Relaxed point defects in PbCrO4 (I41/amd)

Each is one defect in a periodic cell, named by the atoms that it adds and removes. Nearby atoms may have rearranged, and its site needn't be the most stable one. Unless it was free, the lattice is the bulk crystal's, which may come from another functional.

P in place of one Cr atom (Cr7O32PPb8, charge +1), loosely relaxed in r2SCAN:
48
Lattice="0 7.5614 -6.5584 7.5614 0 -6.5584 -7.5614 0 -6.5584" pbc="T T T"
O 1.311 5.794 -16.451
O -1.287 5.799 -16.447
Cr 0.014 5.789 -15.458
O -3.744 6.995 -14.948
O 3.753 6.994 -14.948
O 0.013 4.468 -14.456
O 0.016 7.132 -14.444
Cr -3.753 5.683 -13.945
Cr 3.77 5.682 -13.945
Pb 0.022 1.847 -13.813
O -2.444 5.646 -12.933
O 2.462 5.644 -12.93
O -5.06 5.703 -12.934
O 5.079 5.705 -12.939
Pb 0.011 5.503 -12.184
O 0.026 0.667 -11.575
O 0.008 3.093 -11.577
O -3.941 3.207 -11.426
O 3.975 3.207 -11.43
Pb -3.764 5.664 -10.675
Pb 3.785 5.667 -10.673
P 0.016 1.877 -10.63
O -1.285 5.379 -9.875
O 1.305 5.379 -9.883
O -1.183 1.859 -9.609
O 1.213 1.867 -9.608
Pb -3.742 1.899 -9.147
Pb 3.779 1.899 -9.144
Cr 0.012 5.36 -8.876
O -3.775 4.377 -8.4
O 3.796 4.38 -8.401
O 0.015 6.718 -7.967
O 0.015 4.045 -7.78
Pb 0.014 1.799 -7.639
O -2.271 1.947 -6.974
O 2.293 1.95 -6.965
O -4.931 1.923 -6.83
O 4.948 1.92 -6.837
Cr -3.575 1.921 -5.897
Cr 3.6 1.921 -5.894
O 0.013 1.023 -5.555
Pb 0.01 5.81 -5.62
O -3.583 0.615 -4.909
O 3.609 0.613 -4.906
O 0.005 3.536 -4.66
Cr 0.011 2.013 -4.147
O -1.287 1.736 -3.186
O 1.311 1.746 -3.184

P in place of one Cr atom (Cr15O64PPb16, charge -1), relaxed in r2SCAN:
96
Lattice="7.5614 -7.5614 6.5584 7.5614 7.5614 6.5584 -7.5614 -7.5614 6.5584" pbc="T T T"
O -1.313 -1.904 3.119
O 1.31 -1.904 3.118
Pb 3.624 1.891 4.028
Cr -0.001 -1.908 4.12
O 3.776 -3.203 4.729
O 3.772 -0.59 4.734
O -0.002 -3.213 5.122
O -0.001 -0.608 5.13
Pb -0.001 -5.672 5.736
Cr 3.775 -1.897 5.736
O -5.065 -5.67 6.34
O -2.461 -5.669 6.349
O 2.46 -5.67 6.35
O 5.063 -5.667 6.343
O 2.477 1.891 6.345
O 5.082 1.893 6.344
O 2.469 -1.896 6.744
O 5.081 -1.9 6.741
Cr 3.785 1.892 7.346
Cr -3.766 -5.669 7.352
Cr 3.764 -5.669 7.354
Pb 7.561 -2.045 7.444
Pb 0 -1.867 7.41
Pb 7.561 5.821 7.443
O -0.002 -6.981 8.013
O -0.001 -4.362 8.013
O 7.559 0.581 8.014
O 7.561 3.198 8.014
O 7.561 -6.901 8.073
O 7.564 -4.444 8.07
O -3.774 -6.981 8.352
O 3.769 -6.981 8.354
O -3.772 -4.357 8.352
O 3.768 -4.357 8.355
O 3.782 0.581 8.352
O 3.783 3.203 8.354
Pb -3.775 -9.459 9.016
Pb 3.773 -9.458 9.016
Cr -0.001 -5.671 9.021
P 7.561 -5.671 9.017
Pb 3.772 -1.882 9.015
Cr 7.561 1.89 9.01
O -1.312 -9.452 9.678
O 1.309 -9.451 9.677
O -1.312 -1.897 9.676
O 1.309 -1.896 9.676
O 6.249 -1.884 9.678
O 8.871 -1.883 9.678
O -1.312 -5.671 10.015
O 1.309 -5.671 10.016
O 6.332 -5.669 9.963
O 8.787 -5.67 9.966
O 6.252 1.89 10.019
O 8.869 1.89 10.018
Pb 3.93 -5.671 10.588
Pb 3.754 1.89 10.62
Pb 11.367 1.89 10.622
Cr -0.002 -9.45 10.685
Cr -0.001 -1.899 10.684
Cr 7.56 -1.877 10.679
O 3.785 -10.764 11.287
O 3.791 -8.152 11.292
O 3.789 -3.191 11.291
O 11.331 -3.19 11.291
O 3.786 -0.579 11.289
O 11.337 -0.578 11.289
O -0.002 -10.758 11.685
O -0.001 -8.152 11.687
O -0.002 -3.196 11.685
O 7.558 -3.177 11.688
O -0.001 -0.591 11.685
O 7.56 -0.572 11.681
Pb 7.557 -5.671 12.16
Cr 3.787 -9.459 12.295
Pb -0.004 -5.673 12.294
Cr 3.786 -1.886 12.295
Cr 11.335 -1.885 12.295
Pb 0 -13.234 12.436
O 2.474 -5.67 12.903
O 5.079 -5.669 12.904
O 2.481 -9.463 13.299
O 5.093 -9.456 13.302
O 2.48 -1.883 13.299
O 5.092 -1.887 13.303
O 10.03 -1.886 13.304
O 12.641 -1.881 13.299
Cr 3.771 -5.67 13.905
Pb 7.561 -1.917 13.97
O 7.559 -6.989 14.584
O 7.56 -4.356 14.585
O 3.773 -6.981 14.912
O 3.774 -4.359 14.913
Pb 3.787 -9.443 15.574
Cr 7.56 -5.673 15.576
O 6.244 -5.672 16.568
O 8.876 -5.672 16.567
